Relaxed surfaces of CaReO4 (I41/amd)

Miller indices refer to the conventional cell with roughly a = 7.4 Å, c = 6.6 Å. A slab's termination, or an adsorbate's site, needn't be the most stable one. Unless it was free, the lattice is the bulk crystal's, which may come from another functional.

A (100) slab (6 Ca, 24 O and 6 Re atoms), relaxed in r2SCAN with the first 12 atoms held:
36
Lattice="6.6473 0 0 0 7.3316 0 0 0 25.073" pbc="T T F"
O 0.316 1.833 11.176
O 6.331 5.499 11.176
O 4.669 0.472 12.536
Ca 2.493 1.833 12.536
Re 5.816 1.833 12.536
O 4.669 3.194 12.536
O 1.978 4.138 12.536
Re 0.831 5.499 12.536
Ca 4.155 5.499 12.536
O 1.978 6.859 12.536
O 0.316 1.833 13.897
O 6.331 5.499 13.897
O 2.926 1.833 7.55
O 3.722 5.499 7.55
O 5.327 0.473 8.765
Re 4.162 1.833 8.788
O 5.327 3.193 8.765
O 1.32 4.139 8.765
Re 2.486 5.499 8.787
O 1.32 6.859 8.765
Ca 0.897 1.833 8.97
Ca 5.751 5.499 8.97
O 3.087 1.833 10.225
O 3.56 5.499 10.225
O 3.087 1.833 14.848
O 3.56 5.499 14.848
Ca 0.897 1.833 16.103
Ca 5.751 5.499 16.103
O 5.327 0.473 16.308
Re 4.162 1.833 16.285
O 5.327 3.193 16.308
O 1.32 4.139 16.308
Re 2.486 5.499 16.286
O 1.32 6.859 16.308
O 2.926 1.833 17.523
O 3.722 5.499 17.523

A (310) slab (10 Ca, 40 O and 10 Re atoms), relaxed in r2SCAN with the first 24 atoms held:
60
Lattice="6.6473 0 0 -3.3237 11.5923 0 0 0 28.0348" pbc="T T F"
O 1.978 3.03 11.848
O 3.64 9.423 12.147
Re 0.831 1.739 12.279
Ca 4.155 1.739 12.279
O 0.316 5.647 12.41
O 1.978 0.448 12.709
O 1.346 11.144 13.007
O 3.008 5.946 13.306
Ca -0.831 9.853 13.438
Re 2.493 9.853 13.438
O -0.316 2.169 13.569
O 1.346 8.563 13.868
O -1.346 7.667 14.167
O 3.64 2.468 14.465
Ca 0.831 6.376 14.597
Re 4.155 6.376 14.597
O 3.64 10.284 14.729
O -1.346 5.085 15.027
O 1.346 4.189 15.326
O -0.316 10.582 15.625
Ca -0.831 2.898 15.756
Re 2.493 2.898 15.756
O 3.008 6.806 15.888
O 1.346 1.607 16.187
O 3.805 0.382 7.601
O 1.199 1.451 8.128
O -0.366 8.332 8.699
Re 2.516 0.484 8.799
Ca 5.841 0.356 8.947
O 2.114 9.691 9.177
O -1.885 10.792 9.449
O 0.443 4.608 9.939
Re 0.875 8.593 9.898
Ca -2.401 8.628 10.071
O 3.603 0.843 10.185
O 2.072 7.365 10.433
O 4.696 6.441 10.827
O 6.329 1.061 11.101
Re -0.764 5.123 11.09
O 4.662 3.805 11.187
Ca 2.511 5.211 11.193
O -0.146 8.921 11.315
O 0.147 7.308 16.72
O 5.309 0.832 16.848
Ca -2.511 11.019 16.841
O 3.642 3.575 16.934
Re 0.764 11.106 16.945
O 1.951 9.788 17.207
O -2.071 8.864 17.601
O -0.277 3.795 17.849
Ca 2.402 7.601 17.964
O 2.88 0.029 18.095
Re -0.874 7.637 18.137
O 1.888 5.437 18.587
O 4.535 6.539 18.859
Ca 4.132 4.282 19.087
Re 0.81 4.151 19.235
O 0.367 7.897 19.336
O 2.127 3.184 19.906
O -0.479 4.253 20.433

A (110) slab (4 Ca, 16 O and 4 Re atoms), relaxed in r2SCAN with the first 8 atoms held:
24
Lattice="6.1582 0 0 -2.5705 5.596 0 0 0 24.7206" pbc="T T F"
Ca -0.643 1.399 11.064
Re 1.151 4.197 11.064
O 3.531 0.086 12.026
O 1.342 2.712 12.026
O 0.452 0.086 12.694
O 4.421 2.712 12.694
Ca 2.436 1.399 13.656
Re -1.928 4.197 13.656
O 2.597 2.817 7.416
O -0.294 5.577 7.416
Re 2.436 1.399 8.451
Ca -1.928 4.197 8.607
O 1.102 0.921 9.563
O 3.771 1.877 9.563
O -0.14 3.628 9.975
O 2.443 4.766 9.975
O 2.938 3.628 14.745
O -0.636 4.767 14.745
O 4.182 0.921 15.158
O 0.691 1.877 15.158
Ca 1.151 4.197 16.113
Re -0.643 1.399 16.27
O -0.483 2.817 17.305
O 2.785 5.577 17.305

A (101) slab (6 Ca, 24 O and 6 Re atoms, net moment 0.3 μB), relaxed in r2SCAN with the first 12 atoms held:
36
Lattice="6.1582 0 0 -1.7938 5.8911 0 0 0 28.5625" pbc="T T F"
Ca 3.333 4.374 12.435
O 0.619 0.129 12.816
O 2.239 2.316 12.816
O -0.84 2.903 13.133
O 1.683 5.596 13.602
Re 2.048 0.764 13.666
Re 5.127 3.045 14.897
O 3.698 4.104 14.961
O 1.857 0.905 15.429
O 4.936 1.493 15.747
O 0.398 3.68 15.747
Ca 2.048 5.326 16.128
O 3.143 2.69 7.851
O -1.27 5.047 7.851
Ca 1.479 1.186 7.959
O 1.638 5.63 8.259
Re 4.498 3.511 8.594
O -0.195 2.426 8.712
Re 1.564 5.685 10.01
O 1.917 0.861 10.181
O 4.422 3.567 10.407
O 4.784 0.433 10.853
O 1.368 4.134 10.853
Ca 0.175 2.151 11.186
Ca 0.778 1.705 17.335
O 2.396 3.355 17.696
O 4.035 5.567 17.696
O 2.815 0.195 18.21
O -0.887 2.938 18.444
Re 3.82 4.013 18.546
Re 2.599 0.356 19.964
O 1.16 1.421 20.01
O 3.713 4.092 20.299
Ca -0.556 2.693 20.704
O 3.961 1.104 20.812
O 0.486 4.725 20.812
